Relaxed structures: Pnma SrCaSi(001) on P63/mmc MoTe2(0001)

2 cells of SrCaSi(001) on 7 of MoTe2(0001), with [110] along [5-4-10]; the film is strained by +0.7% and −4.5% in the plane and +1.7% along its normal. The learned potential PET-MAD placed the film on the substrate, for up to three pairs of terminations. DFT then relaxed up to 6 Å on each side of the interface, with the rest of the substrate held and the rest of the film rigid, and the same atoms of each slab alone.

The strained slab of Pnma SrCaSi(001) alone (20 Ca, 20 Si and 20 Sr atoms), relaxed in r2SCAN+rVV10:
60
Lattice="-1.7729 9.2123 0 -7.0916 -6.1415 0 0 0 35.84" pbc="T T F"
Sr -6.288 -2.169 6.999
Sr -3.63 5.509 7
Si -3.492 -1.265 7.849
Si -7.925 0.268 7.849
Ca -2.52 1.556 7.915
Ca -6.952 3.09 7.914
Ca -5.438 0.282 9.37
Ca -2.778 7.959 9.37
Si -7.094 -4.489 9.597
Si -4.434 3.187 9.597
Sr -4.139 -3.127 10.29
Sr -1.479 4.549 10.29
Sr -2.794 0.744 11.626
Sr -7.227 2.277 11.626
Si -5.767 -0.671 12.256
Si -3.108 7.006 12.256
Ca -6.783 -3.591 12.637
Ca -4.124 4.086 12.637
Ca -3.78 -2.1 13.954
Ca -1.121 5.577 13.954
Si -2.135 2.66 14.334
Si -6.568 4.195 14.334
Sr -0.685 -0.329 14.948
Sr -5.118 1.206 14.948
Sr -6.446 -2.632 16.275
Sr -3.787 5.045 16.275
Si -3.462 -1.182 16.887
Si -7.894 0.353 16.887
Ca -2.45 1.74 17.267
Ca -6.883 3.276 17.267
Ca -5.452 0.248 18.586
Ca -2.793 7.925 18.586
Si -7.098 -4.511 18.966
Si -4.439 3.165 18.966
Sr -4.117 -3.061 19.579
Sr -1.458 4.616 19.579
Sr -2.788 0.779 20.906
Sr -7.22 2.314 20.906
Si -5.767 -0.671 21.518
Si -3.108 7.006 21.518
Ca -6.783 -3.591 21.899
Ca -4.124 4.086 21.899
Ca -3.78 -2.1 23.216
Ca -1.121 5.577 23.216
Si -2.135 2.66 23.596
Si -6.568 4.195 23.596
Sr -0.674 -0.295 24.23
Sr -5.107 1.241 24.23
Sr -6.426 -2.563 25.554
Sr -3.766 5.114 25.554
Si -3.471 -1.203 26.262
Si -7.904 0.332 26.262
Ca -2.466 1.701 26.476
Ca -6.898 3.236 26.476
Ca -5.386 0.444 27.944
Ca -2.726 8.121 27.944
Si -7.068 -4.421 27.997
Si -4.409 3.256 27.997
Sr -4.271 -3.516 28.841
Sr -1.611 4.161 28.841
